Relaxed structures from a DFT study of Pt on Si's site in Si (Fd-3m)

They can include metastable forms, forms that only their symmetry keeps from distorting, and reference structures, such as a clean host or a free molecule. Many lattices were held, and may come from another functional. Learned potentials proposed many of the starting structures, and made any amorphous part.

A supercell with the defect (1 Pt and 215 Si atoms, charge +1, net moment 1 μB), relaxed in HSE06:
216
Lattice="16.3327 0 0 0 0 16.3327 0 -16.3327 0" pbc="T T T"
Si 0.679 -15.654 0.68
Si 6.122 -15.652 0.673
Si 11.569 -15.655 0.679
Si 3.404 -12.929 0.675
Si 8.848 -12.933 0.68
Si 14.291 -12.933 0.678
Si 0.681 -10.211 0.673
Si 6.125 -10.208 0.681
Si 11.568 -10.212 0.682
Si 3.4 -7.485 0.681
Si 8.845 -7.488 0.682
Si 14.287 -7.492 0.687
Si 0.678 -4.764 0.68
Si 6.121 -4.764 0.682
Si 11.563 -4.769 0.688
Si 3.401 -2.042 0.678
Si 8.841 -2.045 0.685
Si 14.289 -2.044 0.683
Si 4.767 -14.29 2.036
Si 10.21 -14.292 2.041
Si 15.653 -14.29 2.039
Si 2.043 -11.566 2.036
Si 7.488 -11.569 2.04
Si 12.931 -11.571 2.042
Si 4.763 -8.845 2.04
Si 10.208 -8.849 2.043
Si 15.653 -8.848 2.043
Si 2.041 -6.122 2.041
Si 7.484 -6.125 2.043
Si 12.929 -6.128 2.046
Si 4.762 -3.401 2.042
Si 10.204 -3.403 2.046
Si 15.652 -3.403 2.042
Si 2.043 -0.68 2.039
Si 7.484 -0.68 2.043
Si 12.929 -0.681 2.042
Si 8.855 -15.651 3.406
Si 14.292 -15.652 3.399
Si 3.407 -15.65 3.395
Si 0.683 -12.926 3.395
Si 6.128 -12.929 3.4
Si 11.57 -12.932 3.402
Si 3.404 -10.205 3.4
Si 8.847 -10.208 3.403
Si 14.29 -10.208 3.401
Si 0.682 -7.478 3.406
Si 6.124 -7.486 3.403
Si 11.568 -7.488 3.406
Si 3.401 -4.762 3.403
Si 8.844 -4.764 3.407
Si 14.291 -4.763 3.403
Si 0.681 -2.04 3.399
Si 6.124 -2.042 3.403
Si 11.57 -2.042 3.403
Si 2.052 -14.281 4.751
Si 7.492 -14.289 4.761
Si 12.936 -14.292 4.764
Si 4.769 -11.564 4.759
Si 10.211 -11.57 4.763
Si 15.661 -11.563 4.757
Si 2.044 -8.84 4.761
Si 7.488 -8.845 4.763
Si 12.932 -8.848 4.766
Si 4.763 -6.121 4.764
Si 10.207 -6.125 4.767
Si 15.648 -6.113 4.774
Si 2.04 -3.396 4.765
Si 7.485 -3.4 4.767
Si 12.927 -3.405 4.761
Si 4.767 -0.672 4.76
Si 10.22 -0.684 4.774
Si 15.656 -0.676 4.757
Si 0.69 -15.642 6.103
Si 6.131 -15.65 6.121
Si 11.588 -15.647 6.14
Si 3.408 -12.925 6.12
Si 8.852 -12.929 6.124
Si 14.29 -12.918 6.112
Si 0.683 -10.201 6.12
Si 6.128 -10.205 6.124
Si 11.569 -10.208 6.126
Si 3.404 -7.481 6.124
Si 8.847 -7.485 6.127
Si 14.291 -7.483 6.127
Si 6.124 -4.763 6.126
Si 11.57 -4.762 6.128
Si 0.686 -4.746 6.14
Si 3.408 -2.042 6.118
Si 8.85 -2.041 6.128
Si 14.294 -2.039 6.114
Si 4.777 -14.282 7.476
Si 10.212 -14.295 7.489
Si 15.683 -14.268 7.463
Si 2.052 -11.554 7.475
Si 7.492 -11.567 7.484
Si 12.937 -11.568 7.486
Si 4.767 -8.84 7.484
Si 10.21 -8.846 7.487
Si 15.654 -8.844 7.484
Si 2.038 -6.121 7.489
Si 7.487 -6.122 7.487
Si 12.928 -6.125 7.487
Si 4.762 -3.395 7.488
Si 10.21 -3.403 7.488
Si 15.63 -3.377 7.51
Si 2.055 -0.65 7.471
Si 7.488 -0.679 7.485
Si 12.959 -0.699 7.511
Si 8.848 -15.653 8.848
Si 3.423 -15.643 8.838
Si 14.367 -15.637 8.835
Si 0.69 -12.907 8.836
Si 6.131 -12.926 8.845
Si 11.587 -12.944 8.841
Si 3.408 -10.201 8.844
Si 8.853 -10.211 8.846
Si 14.292 -10.204 8.847
Si 0.679 -7.486 8.848
Si 6.122 -7.478 8.846
Si 3.387 -4.746 8.841
Si 0.683 -1.973 8.843
Si 6.129 -2.04 8.847
Si 11.568 -7.485 8.85
Si 8.849 -4.764 8.85
Si 14.287 -4.766 8.857
Si 11.571 -2.044 8.858
Si 2.059 -14.272 10.177
Si 7.487 -14.29 10.207
Si 12.958 -14.314 10.228
Si 4.768 -11.565 10.2
Si 10.219 -11.579 10.212
Si 15.656 -11.562 10.204
Si 2.043 -8.846 10.207
Si 7.484 -8.849 10.208
Si 12.929 -8.847 10.209
Si 4.754 -6.113 10.213
Si 10.198 -6.134 10.209
Si 15.649 -6.129 10.21
Si 2.016 -3.376 10.229
Si 7.486 -3.403 10.209
Si 12.908 -3.427 10.212
Si 4.769 -0.677 10.205
Si 10.205 -0.683 10.21
Pt 15.599 -0.725 10.256
Si 0.687 -15.642 11.497
Si 6.128 -15.652 11.568
Si 11.571 -15.664 11.572
Si 3.412 -12.92 11.57
Si 8.85 -12.934 11.568
Si 14.294 -12.918 11.566
Si 0.681 -10.204 11.568
Si 6.125 -10.209 11.569
Si 11.57 -10.208 11.57
Si 3.4 -7.484 11.569
Si 8.84 -7.492 11.574
Si 14.289 -7.489 11.572
Si 0.67 -4.767 11.574
Si 6.125 -4.762 11.57
Si 11.551 -4.783 11.583
Si 14.244 -2.104 11.624
Si 3.412 -2.039 11.567
Si 8.845 -2.044 11.572
Si 4.762 -14.293 12.923
Si 10.21 -14.293 12.931
Si 15.631 -14.313 12.903
Si 2.04 -11.57 12.923
Si 7.486 -11.572 12.928
Si 12.928 -11.566 12.933
Si 10.204 -8.851 12.931
Si 4.762 -8.848 12.928
Si 15.651 -8.847 12.931
Si 2.041 -6.125 12.932
Si 7.482 -6.128 12.931
Si 12.925 -6.134 12.935
Si 4.766 -3.405 12.933
Si 10.2 -3.408 12.935
Si 2.016 -0.7 12.901
Si 7.486 -0.681 12.931
Si 15.649 -3.432 12.958
Si 12.911 -0.686 12.951
Si 8.848 -15.656 14.291
Si 14.288 -15.662 14.291
Si 3.387 -15.647 14.273
Si 0.686 -12.945 14.274
Si 6.125 -12.933 14.29
Si 11.571 -12.933 14.29
Si 3.401 -10.208 14.29
Si 8.846 -10.212 14.292
Si 14.291 -10.208 14.291
Si 0.678 -7.486 14.292
Si 6.122 -7.487 14.292
Si 11.564 -7.494 14.296
Si 3.401 -4.763 14.29
Si 8.84 -4.768 14.296
Si 14.277 -4.785 14.312
Si 11.553 -2.056 14.308
Si 0.671 -2.045 14.292
Si 6.125 -2.042 14.29
Si 2.038 -14.295 15.647
Si 7.487 -14.293 15.649
Si 4.765 -11.569 15.648
Si 15.648 -11.58 15.64
Si 4.753 -0.685 15.64
Si 12.929 -14.293 15.651
Si 10.208 -11.572 15.653
Si 12.929 -8.851 15.656
Si 2.041 -8.846 15.65
Si 7.484 -8.849 15.652
Si 4.761 -6.125 15.653
Si 10.206 -6.127 15.654
Si 15.652 -6.136 15.663
Si 2.041 -3.404 15.652
Si 7.482 -3.404 15.655
Si 12.925 -3.409 15.662
Si 10.2 -0.681 15.661
Si 15.65 -0.683 15.656
